Relaxed point defects in Er6PtCl10 (P-1)

Each is one defect in a periodic cell, named by the atoms that it adds and removes. Nearby atoms may have rearranged, and its site needn't be the most stable one. Unless it was free, the lattice is the bulk crystal's, which may come from another functional.

Pt in place of one Cl atom (Cl29Er18Pt4, charge -2, atomic moments summing to 0.7 μB), loosely relaxed in r2SCAN+rVV10:
51
Lattice="-3.5676 4.9349 7.8386 -5.8383 3.3715 -7.9133 -11.2941 -8.2003 0.0598" pbc="T T T"
Cl -12.491 -0.288 -6.51
Er -14.995 -4.198 -6.273
Er -6.949 2.401 -5.829
Cl -15.769 -1.863 -5.408
Cl -12.543 -3.914 -5
Cl -4.714 2.515 -4.257
Cl -8.031 0.978 -3.759
Cl -11.416 -0.913 -3.053
Cl -18.276 -0.917 -2.827
Cl -7.97 -3.084 -2.205
Cl -15.003 -2.914 -2.238
Er -5.972 1.226 -2.086
Er -12.668 1.309 -2.065
Cl -11.729 -4.711 -1.743
Er -15.796 -0.525 -1.543
Cl -7.132 3.702 -1.403
Er -9.174 -0.856 -1.313
Cl -13.747 3.739 -1.248
Er -12.701 -2.267 -0.925
Er -5.908 -2.268 -0.833
Cl -3.598 1.737 -0.759
Er -8.423 6.135 -0.835
Cl -10.344 1.847 -0.749
Cl -17.122 1.816 -0.627
Pt -13.732 0.025 -0.035
Pt -6.979 0.007 -0.03
Pt -11.253 -8.012 0.112
Pt -10.495 -2.105 0.697
Cl -17.259 -1.62 0.654
Cl -3.462 -1.581 0.688
Er -8.062 2.285 0.782
Er -11.979 -5.489 0.905
Er -14.591 2.313 0.931
Cl -14.075 -3.726 1.136
Cl -9.319 4.782 1.305
Er -11.524 0.336 1.438
Er -4.947 0.684 1.496
Er -8.162 -1.277 1.95
Er -14.791 -1.263 1.982
Cl -5.961 3.013 2.193
Cl -12.459 2.846 2.27
Cl -2.461 1.278 2.756
Cl -9.276 1.144 2.93
Cl -12.652 -0.919 3.622
Cl -5.854 -0.718 3.652
Cl -15.836 -2.569 4.184
Cl -9.1 -2.285 4.368
Cl -8.039 3.928 5.025
Cl -4.716 2.132 5.688
Er -13.708 -1.953 5.897
Er -5.61 4.537 6.359

Pt in place of one Cl atom (Cl29Er18Pt4, charge -4, atomic moments summing to 0.6 μB), loosely relaxed in r2SCAN+rVV10:
51
Lattice="-3.5676 4.9349 7.8386 -5.8383 3.3715 -7.9133 -11.2941 -8.2003 0.0598" pbc="T T T"
Cl -12.436 -0.317 -6.567
Er -14.948 -4.141 -6.239
Er -6.945 2.47 -5.782
Cl -15.577 -1.882 -5.131
Cl -12.465 -3.956 -5.045
Cl -8.526 4.352 -4.847
Cl -4.683 2.521 -4.231
Cl -7.968 0.859 -3.778
Cl -11.383 -0.925 -3.176
Cl -7.724 -3.064 -2.35
Er -12.65 1.262 -2.109
Er -5.975 1.258 -2.065
Cl -15.155 -3.018 -2.042
Cl -12.236 -4.83 -1.842
Er -15.808 -0.554 -1.588
Er -9.124 -0.93 -1.467
Cl -7.191 3.727 -1.377
Cl -13.658 3.714 -1.259
Er -12.639 -2.304 -1.026
Er -5.789 -2.25 -0.839
Cl -10.35 1.868 -0.804
Er -8.426 6.3 -0.807
Cl -3.701 1.76 -0.683
Cl -17.052 1.813 -0.623
Pt -13.738 -0.028 -0.089
Pt -6.987 -0.042 -0.061
Pt -11.251 -7.854 0.203
Pt -10.517 -2.272 0.517
Cl -17.284 -1.598 0.659
Cl -3.432 -1.582 0.681
Er -8.115 2.214 0.734
Er -14.558 2.264 0.882
Er -11.674 -5.065 0.991
Cl -14.096 -3.897 1.271
Cl -9.299 4.852 1.28
Er -11.484 0.181 1.35
Er -4.998 0.649 1.532
Er -8.315 -1.444 1.794
Er -14.713 -1.378 1.937
Cl -12.425 2.785 2.207
Cl -6.054 2.969 2.224
Cl -9.309 1.048 2.85
Cl -5.89 -0.761 3.625
Cl -12.756 -0.704 3.68
Cl -15.784 -2.61 4.184
Cl -9.114 -2.205 4.383
Cl -7.975 4.002 5.018
Cl -12.503 -4.124 5.091
Cl -4.738 2.292 5.747
Er -13.755 -1.666 6.019
Er -5.597 4.723 6.437

Cl in place of one Er atom (Cl31Er17Pt3, charge -2), loosely relaxed in r2SCAN+rVV10:
51
Lattice="-3.5676 4.9349 7.8386 -5.8383 3.3715 -7.9133 -11.2941 -8.2003 0.0598" pbc="T T T"
Pt -5.814 3.352 -7.762
Er -15.105 -4.201 -6.134
Er -6.862 2.142 -5.61
Cl -12.593 -3.8 -4.908
Cl -4.687 2.617 -4.166
Cl -8.961 1.396 -3.917
Cl -11.409 -0.91 -2.869
Cl -18.251 -0.93 -2.772
Cl -6.417 -0.045 -2.717
Cl -8.197 -2.918 -2.227
Cl -14.862 -2.841 -2.199
Cl -10.341 5.253 -2.107
Er -12.717 1.365 -2.02
Er -8.867 -0.318 -1.88
Er -15.825 -0.502 -1.509
Cl -14.079 3.646 -1.36
Cl -11.459 -4.585 -1.317
Cl -7.031 3.74 -1.29
Er -5.86 -2.176 -1.196
Er -12.72 -2.165 -0.817
Er -8.303 6.02 -0.721
Cl -3.371 1.634 -0.569
Cl -17.219 1.811 -0.59
Cl -10.355 1.836 -0.644
Pt -6.897 0.035 -0.015
Pt -13.776 0.106 0.026
Cl -10.347 -1.595 0.529
Cl -3.428 -1.762 0.649
Cl -17.195 -1.593 0.753
Er -7.795 2.383 0.775
Er -12.381 -5.96 0.922
Er -14.825 2.375 0.878
Cl -6.814 -3.552 1.197
Cl -13.613 -3.51 1.395
Er -4.768 0.545 1.485
Er -11.722 0.707 1.547
Cl -9.234 4.666 1.495
Er -8.012 -1.235 1.844
Er -14.827 -1.144 2.078
Cl -5.573 2.993 2.065
Cl -10.194 -5.139 2.246
Cl -12.658 3.083 2.217
Cl -9.267 1.051 2.755
Cl -2.403 1.144 2.921
Cl -6.123 -0.549 3.612
Cl -12.635 -0.833 3.67
Cl -15.876 -2.457 4.3
Cl -9.047 -2.449 4.262
Cl -7.449 3.104 4.929
Er -13.778 -2.061 5.983
Er -5.578 4.268 6.41

Cl in place of one Er atom (Cl31Er17Pt3, charge -4), loosely relaxed in r2SCAN+rVV10:
51
Lattice="-3.5676 4.9349 7.8386 -5.8383 3.3715 -7.9133 -11.2941 -8.2003 0.0598" pbc="T T T"
Pt -17.057 -4.795 -7.691
Cl -9.051 1.575 -7.076
Cl -12.839 -0.403 -6.219
Er -15.076 -4.187 -6.11
Er -6.802 2.125 -5.616
Cl -12.596 -3.827 -4.834
Cl -4.592 2.52 -4.168
Cl -6.833 -0.893 -3.788
Cl -8.711 1.727 -3.648
Cl -18.238 -0.813 -2.82
Cl -11.387 -0.804 -2.776
Cl -14.834 -2.795 -2.17
Cl -10.34 5.353 -2.169
Er -8.691 -0.324 -2.007
Er -12.739 1.462 -1.969
Cl -8.401 -3.102 -1.942
Er -5.936 -2.074 -1.655
Er -15.815 -0.449 -1.499
Cl -6.891 3.872 -1.373
Cl -11.536 -4.549 -1.292
Cl -13.974 3.826 -1.191
Er -12.69 -2.076 -0.763
Er -8.272 6.072 -0.803
Cl -3.279 1.727 -0.58
Cl -17.233 1.854 -0.574
Cl -10.39 1.91 -0.58
Pt -6.859 -0.128 -0.14
Pt -13.803 0.167 0.068
Er -7.742 2.234 0.559
Cl -17.189 -1.559 0.744
Cl -10.467 -1.621 0.76
Er -14.921 2.419 0.908
Er -12.377 -5.934 0.974
Er -4.795 0.446 1.345
Cl -9.109 4.69 1.279
Cl -13.623 -3.474 1.426
Er -11.723 0.774 1.574
Er -7.971 -1.292 1.84
Cl -5.56 2.933 1.918
Er -14.843 -1.124 2.094
Cl -10.217 -5.147 2.355
Cl -12.883 3.028 2.376
Cl -9.229 1.035 2.721
Cl -2.413 1.186 2.891
Cl -6.041 -0.658 3.643
Cl -12.668 -0.776 3.689
Cl -15.871 -2.44 4.325
Cl -9.135 -2.251 4.377
Cl -7.346 3.386 4.794
Er -13.786 -1.975 5.996
Er -5.607 4.328 6.506

Cl in place of one Er atom (Cl31Er17Pt3, charge -1, atomic moments summing to 0.8 μB), loosely relaxed in r2SCAN+rVV10:
51
Lattice="-3.5676 4.9349 7.8386 -5.8383 3.3715 -7.9133 -11.2941 -8.2003 0.0598" pbc="T T T"
Pt -5.807 3.353 -7.765
Er -15.091 -4.222 -6.135
Er -6.827 2.13 -5.62
Cl -12.59 -3.826 -4.906
Cl -4.665 2.556 -4.177
Cl -8.974 1.395 -3.926
Cl -11.411 -0.909 -2.871
Cl -18.254 -0.921 -2.791
Cl -6.436 -0.062 -2.705
Cl -14.879 -2.825 -2.231
Cl -10.33 5.275 -2.167
Cl -8.151 -2.882 -2.081
Er -12.732 1.367 -2.014
Er -8.897 -0.296 -1.925
Er -15.84 -0.489 -1.518
Cl -11.463 -4.588 -1.308
Cl -14.057 3.658 -1.319
Cl -7.056 3.7 -1.295
Er -5.763 -2.155 -1.134
Er -12.751 -2.178 -0.833
Er -8.304 6.027 -0.758
Cl -10.347 1.836 -0.658
Cl -17.212 1.824 -0.574
Cl -3.386 1.635 -0.547
Pt -13.791 0.101 0.027
Pt -6.886 0.082 -0.042
Cl -10.326 -1.592 0.524
Cl -3.465 -1.753 0.632
Cl -17.196 -1.616 0.727
Er -7.884 2.402 0.757
Er -12.358 -5.957 0.933
Er -14.828 2.363 0.908
Cl -6.717 -3.471 1.238
Cl -13.623 -3.523 1.381
Cl -9.284 4.634 1.447
Er -4.734 0.552 1.509
Er -11.728 0.674 1.545
Er -8.011 -1.213 1.845
Er -14.84 -1.175 2.073
Cl -5.661 2.938 2.059
Cl -10.164 -5.152 2.233
Cl -12.66 3.032 2.283
Cl -9.259 1.055 2.754
Cl -2.411 1.109 2.912
Cl -6.136 -0.507 3.602
Cl -12.646 -0.812 3.674
Cl -9.036 -2.41 4.24
Cl -15.872 -2.472 4.305
Cl -7.457 3.126 4.932
Er -13.764 -2.047 5.984
Er -5.561 4.278 6.402

Cl in place of one Er atom (Cl31Er17Pt3, charge -3, atomic moments summing to 0.7 μB), loosely relaxed in r2SCAN+rVV10:
51
Lattice="-3.5676 4.9349 7.8386 -5.8383 3.3715 -7.9133 -11.2941 -8.2003 0.0598" pbc="T T T"
Pt -17.05 -4.809 -7.694
Cl -9.062 1.596 -7.093
Cl -12.828 -0.353 -6.291
Er -15.084 -4.189 -6.102
Er -6.792 2.118 -5.626
Cl -12.599 -3.827 -4.845
Cl -4.611 2.527 -4.157
Cl -6.823 -0.838 -3.753
Cl -8.753 1.717 -3.664
Cl -18.224 -0.823 -2.805
Cl -11.401 -0.805 -2.79
Cl -14.833 -2.776 -2.176
Cl -10.318 5.333 -2.165
Er -8.74 -0.316 -2.046
Er -12.732 1.472 -1.964
Cl -8.423 -3.072 -1.945
Er -5.958 -2.114 -1.671
Er -15.81 -0.439 -1.49
Cl -6.915 3.803 -1.352
Cl -11.555 -4.564 -1.298
Cl -13.989 3.828 -1.195
Er -12.696 -2.082 -0.764
Er -8.244 6.067 -0.8
Cl -3.329 1.652 -0.567
Cl -17.224 1.856 -0.563
Cl -10.374 1.9 -0.578
Pt -6.88 -0.131 -0.132
Pt -13.786 0.175 0.065
Er -7.774 2.263 0.6
Cl -17.177 -1.565 0.741
Cl -10.429 -1.587 0.719
Er -14.911 2.42 0.92
Er -12.371 -5.944 0.962
Cl -9.096 4.681 1.295
Cl -13.621 -3.477 1.414
Er -4.787 0.435 1.392
Er -11.728 0.773 1.587
Er -7.971 -1.264 1.855
Cl -5.584 2.9 1.945
Er -14.834 -1.121 2.091
Cl -10.23 -5.156 2.349
Cl -12.853 3.051 2.363
Cl -9.219 1.062 2.73
Cl -2.417 1.176 2.886
Cl -6.051 -0.61 3.634
Cl -12.657 -0.779 3.688
Cl -15.846 -2.457 4.32
Cl -9.1 -2.26 4.362
Cl -7.372 3.4 4.833
Er -13.769 -1.976 6.004
Er -5.553 4.307 6.484

Cl in place of one Er atom (Cl31Er17Pt3, charge +1, atomic moments summing to 0.8 μB), loosely relaxed in r2SCAN+rVV10:
51
Lattice="-3.5676 4.9349 7.8386 -5.8383 3.3715 -7.9133 -11.2941 -8.2003 0.0598" pbc="T T T"
Pt -5.827 3.31 -7.667
Er -15.022 -4.104 -6.107
Er -6.6 2.101 -5.282
Cl -12.55 -3.788 -4.919
Cl -8.075 4.497 -4.898
Cl -9.117 1.507 -4.271
Cl -4.363 2.624 -4.116
Cl -11.375 -0.813 -2.857
Cl -6.464 0.306 -2.848
Cl -18.321 -0.931 -2.7
Cl -14.827 -2.771 -2.295
Cl -8.193 -2.572 -2.141
Cl -10.337 5.251 -2.148
Er -8.896 -0.027 -2.037
Er -12.781 1.415 -2.014
Er -15.829 -0.491 -1.543
Cl -11.476 -4.646 -1.277
Er -5.752 -2.08 -1.23
Cl -7.092 3.659 -1.203
Er -12.735 -2.149 -0.848
Cl -10.34 1.888 -0.672
Er -8.343 6.005 -0.676
Cl -17.263 1.826 -0.581
Cl -3.357 1.443 -0.435
Pt -13.796 0.122 0.017
Pt -6.843 0.083 -0.021
Cl -3.56 -1.973 0.387
Cl -10.379 -1.573 0.578
Cl -17.241 -1.56 0.719
Er -14.829 2.397 0.874
Er -7.839 2.368 0.884
Er -12.357 -5.977 0.96
Cl -6.76 -3.391 1.09
Cl -13.646 -3.539 1.328
Cl -9.219 4.622 1.52
Er -11.758 0.7 1.557
Er -4.528 0.19 1.702
Er -8.083 -1.223 1.853
Er -14.838 -1.174 2.048
Cl -5.531 2.615 2.062
Cl -10.189 -5.117 2.236
Cl -12.67 3.073 2.23
Cl -9.28 1.052 2.767
Cl -6.253 -0.487 3.636
Cl -12.695 -0.784 3.703
Cl -9.048 -2.441 4.202
Cl -15.855 -2.525 4.318
Cl -7.523 3.273 4.788
Er -13.795 -2.052 5.974
Er -5.577 4.198 6.377
Cl -8.387 0.298 6.457

Cl in place of one Pt atom (Cl31Er18Pt2, charge +1), relaxed in r2SCAN+rVV10:
51
Lattice="-3.5676 4.9349 7.8386 -5.8383 3.3715 -7.9133 -11.2941 -8.2003 0.0598" pbc="T T T"
Er -15.105 -4.323 -6.447
Er -6.883 2.183 -5.954
Cl -16.055 -2.026 -5.693
Cl -12.789 -3.932 -5.037
Cl -4.769 2.579 -4.385
Cl -11.643 2.554 -4.268
Cl -7.914 0.966 -3.732
Cl -11.376 -0.966 -2.863
Cl -18.388 -0.933 -2.834
Cl -7.969 -2.887 -2.262
Cl -14.907 -2.97 -2.209
Er -5.797 1.351 -2.051
Er -12.743 1.295 -2.021
Er -15.838 -0.595 -1.608
Er -8.917 -0.518 -1.602
Cl -7.126 3.748 -1.403
Cl -11.309 -4.645 -1.285
Cl -13.933 3.68 -1.342
Er -12.758 -2.247 -0.854
Er -5.836 -2.202 -0.898
Er -8.389 6.103 -0.84
Cl -17.323 1.76 -0.687
Cl -3.355 1.782 -0.651
Cl -10.357 1.767 -0.648
Pt -13.835 0.014 -0.002
Pt -6.868 0.084 -0.035
Cl -17.344 -1.686 0.61
Cl -10.341 -1.665 0.613
Cl -3.375 -1.663 0.65
Er -12.311 -6.007 0.8
Er -7.936 2.347 0.817
Er -14.866 2.299 0.863
Cl -9.389 4.74 1.246
Cl -6.772 -3.584 1.304
Cl -13.573 -3.65 1.363
Er -11.785 0.621 1.566
Er -4.863 0.69 1.567
Er -14.903 -1.255 2.015
Er -7.954 -1.196 1.985
Cl -12.735 2.988 2.229
Cl -5.787 3.068 2.171
Cl -2.312 1.026 2.791
Cl -9.322 1.066 2.825
Cl -12.784 -0.871 3.694
Cl -9.056 -2.453 4.232
Cl -15.93 -2.483 4.349
Cl -7.914 4.026 4.997
Cl -4.643 2.12 5.651
Er -13.814 -2.089 5.915
Er -5.596 4.416 6.407
Cl -3.568 4.928 7.825

Cl in place of one Pt atom (Cl31Er18Pt2, charge -1), loosely relaxed in r2SCAN+rVV10:
51
Lattice="-3.5676 4.9349 7.8386 -5.8383 3.3715 -7.9133 -11.2941 -8.2003 0.0598" pbc="T T T"
Cl -9.282 1.378 -7.257
Er -15.01 -4.376 -6.581
Er -7.021 2.237 -6.011
Cl -16.098 -2.109 -5.766
Cl -12.798 -3.888 -4.996
Cl -8.133 4.407 -4.872
Cl -4.824 2.583 -4.475
Cl -11.585 2.528 -4.262
Cl -7.935 0.92 -3.743
Cl -11.404 -1.034 -2.812
Cl -7.97 -2.87 -2.257
Cl -15.147 -2.851 -2.192
Er -5.77 1.343 -2.128
Er -12.826 1.221 -2.043
Er -8.892 -0.498 -1.541
Er -16.133 -0.48 -1.432
Cl -13.953 3.642 -1.4
Cl -7.07 3.744 -1.405
Cl -11.384 -4.691 -1.217
Er -12.947 -2.292 -0.891
Er -5.804 -2.207 -0.904
Cl -3.407 2.018 -0.889
Er -8.233 6.21 -0.878
Cl -10.38 1.731 -0.679
Pt -6.788 0.096 -0.054
Pt -13.903 0 0.024
Cl -10.317 -1.644 0.635
Er -12.471 -6.105 0.843
Cl -17.299 -1.914 0.853
Er -14.889 2.309 0.858
Er -7.763 2.38 0.853
Cl -9.319 4.791 1.177
Cl -13.636 -3.645 1.375
Cl -6.741 -3.547 1.352
Er -4.558 0.579 1.396
Er -11.792 0.587 1.508
Er -7.872 -1.132 2.003
Er -14.941 -1.24 2.095
Cl -5.567 2.939 2.159
Cl -12.72 2.961 2.208
Cl -9.288 1.123 2.784
Cl -12.767 -0.82 3.704
Cl -9.106 -2.445 4.216
Cl -15.883 -2.475 4.441
Cl -12.563 -4.308 4.837
Cl -7.9 3.997 4.954
Cl -4.604 2.215 5.725
Er -13.679 -2.139 5.972
Er -5.694 4.479 6.546
Cl -11.417 -1.283 7.212
Cl -3.569 4.934 7.827

Cl in place of one Pt atom (Cl31Er18Pt2, charge -3, atomic moments summing to 1.5 μB), loosely relaxed in r2SCAN+rVV10:
51
Lattice="-3.5676 4.9349 7.8386 -5.8383 3.3715 -7.9133 -11.2941 -8.2003 0.0598" pbc="T T T"
Cl -9.227 1.258 -7.155
Er -6.988 2.216 -6.024
Cl -16.054 -2.175 -5.795
Cl -12.797 -3.905 -4.855
Cl -8.098 4.386 -4.903
Cl -4.808 2.589 -4.482
Cl -11.624 2.506 -4.197
Cl -7.885 0.913 -3.734
Cl -11.427 -1.058 -2.78
Cl -7.878 -2.803 -2.258
Cl -15.259 -2.791 -2.226
Er -5.687 1.319 -2.108
Er -12.872 1.217 -2.044
Er -8.872 -0.476 -1.526
Cl -13.988 3.637 -1.369
Cl -7.074 3.744 -1.413
Er -16.259 -0.433 -1.299
Cl -11.359 -4.65 -1.233
Er -2.266 -0.423 -1.248
Cl -3.34 2.18 -0.995
Er -13.054 -2.32 -0.938
Er -5.679 -2.123 -0.868
Er -8.231 6.194 -0.849
Cl -10.443 1.709 -0.696
Pt -13.908 -0.027 0.012
Pt -6.795 0.13 -0.043
Cl -10.276 -1.602 0.66
Er -12.445 -6.102 0.797
Er -15.042 2.219 0.842
Er -7.62 2.428 0.915
Cl -17.364 -2.099 0.977
Er -18.424 0.509 1.197
Er -4.409 0.54 1.211
Cl -9.337 4.738 1.177
Cl -6.729 -3.53 1.348
Cl -13.603 -3.651 1.372
Er -11.841 0.594 1.501
Er -7.84 -1.102 2.013
Er -15.017 -1.23 2.068
Cl -12.845 2.911 2.237
Cl -5.41 2.883 2.185
Cl -9.279 1.17 2.748
Cl -12.81 -0.816 3.693
Cl -9.124 -2.407 4.189
Cl -15.891 -2.505 4.441
Cl -12.595 -4.298 4.844
Cl -7.91 3.986 4.82
Cl -4.629 2.264 5.75
Er -13.703 -2.126 5.974
Cl -11.476 -1.155 7.12
Cl -3.561 4.925 7.82

Cl in place of one Pt atom (Cl31Er18Pt2, charge -2, atomic moments summing to 0.7 μB), loosely relaxed in r2SCAN+rVV10:
51
Lattice="-3.5676 4.9349 7.8386 -5.8383 3.3715 -7.9133 -11.2941 -8.2003 0.0598" pbc="T T T"
Cl -9.233 1.275 -7.141
Er -15.053 -4.396 -6.606
Er -6.977 2.219 -6.016
Cl -16.1 -2.122 -5.776
Cl -12.836 -3.916 -4.999
Cl -8.111 4.394 -4.907
Cl -4.814 2.587 -4.467
Cl -11.654 2.502 -4.194
Cl -7.895 0.923 -3.732
Cl -11.441 -1.059 -2.794
Cl -15.169 -2.805 -2.222
Cl -7.895 -2.832 -2.241
Er -5.713 1.315 -2.101
Er -12.853 1.215 -2.033
Er -8.878 -0.487 -1.545
Er -16.19 -0.468 -1.414
Cl -13.973 3.64 -1.369
Cl -7.045 3.755 -1.394
Er -2.326 -0.435 -1.253
Cl -11.353 -4.673 -1.233
Cl -3.35 2.16 -0.969
Er -12.984 -2.292 -0.884
Er -5.704 -2.131 -0.869
Er -8.22 6.198 -0.879
Cl -10.44 1.702 -0.699
Pt -13.943 -0.005 0.035
Pt -6.816 0.12 -0.036
Cl -10.307 -1.633 0.64
Er -12.446 -6.106 0.806
Cl -17.31 -1.947 0.891
Er -14.926 2.304 0.876
Er -7.643 2.422 0.919
Er -4.447 0.542 1.231
Cl -9.307 4.766 1.167
Cl -13.595 -3.644 1.389
Cl -6.745 -3.531 1.353
Er -11.812 0.575 1.49
Er -7.862 -1.113 2.015
Er -14.961 -1.255 2.104
Cl -5.425 2.927 2.147
Cl -12.752 2.924 2.242
Cl -9.301 1.146 2.753
Cl -12.769 -0.826 3.704
Cl -9.162 -2.436 4.252
Cl -15.876 -2.503 4.453
Cl -12.574 -4.314 4.822
Cl -7.945 3.984 4.809
Cl -4.643 2.262 5.755
Er -13.656 -2.143 5.976
Cl -11.423 -1.258 7.233
Cl -3.632 4.901 7.746

Cl in place of one Pt atom (Cl31Er18Pt2, charge -4, atomic moments summing to 0.7 μB), loosely relaxed in r2SCAN+rVV10:
51
Lattice="-3.5676 4.9349 7.8386 -5.8383 3.3715 -7.9133 -11.2941 -8.2003 0.0598" pbc="T T T"
Cl -9.182 1.237 -7.115
Er -6.963 2.225 -6.022
Cl -16.065 -2.162 -5.786
Cl -8.096 4.384 -4.916
Cl -12.819 -3.901 -4.845
Cl -4.8 2.591 -4.464
Cl -11.689 2.5 -4.146
Cl -7.824 0.898 -3.732
Cl -11.472 -1.065 -2.782
Cl -7.81 -2.784 -2.268
Cl -15.255 -2.761 -2.239
Er -12.908 1.22 -2.037
Er -5.57 1.213 -2.046
Er -8.846 -0.486 -1.558
Cl -14.013 3.645 -1.351
Cl -7.075 3.758 -1.389
Er -16.279 -0.426 -1.286
Er -2.326 -0.43 -1.293
Cl -11.342 -4.64 -1.242
Cl -3.265 2.244 -1.042
Er -13.059 -2.32 -0.916
Er -5.564 -2.018 -0.853
Er -8.227 6.184 -0.842
Cl -10.492 1.692 -0.719
Pt -13.932 -0.031 0.022
Pt -6.863 0.152 0.003
Cl -10.314 -1.619 0.639
Er -12.439 -6.115 0.78
Er -15.059 2.225 0.85
Cl -17.379 -2.094 0.996
Er -7.582 2.463 0.961
Er -4.399 0.536 1.14
Er -18.463 0.514 1.204
Cl -9.363 4.736 1.165
Cl -13.576 -3.65 1.393
Cl -6.702 -3.532 1.382
Er -11.849 0.593 1.484
Er -7.864 -1.124 2.018
Er -15.033 -1.219 2.078
Cl -5.345 2.901 2.18
Cl -12.858 2.896 2.259
Cl -9.324 1.153 2.739
Cl -12.809 -0.809 3.696
Cl -9.191 -2.418 4.222
Cl -15.88 -2.51 4.423
Cl -7.902 3.914 4.653
Cl -12.598 -4.298 4.848
Cl -4.626 2.253 5.744
Er -13.693 -2.123 5.978
Cl -11.483 -1.143 7.129
Cl -3.588 4.911 7.78
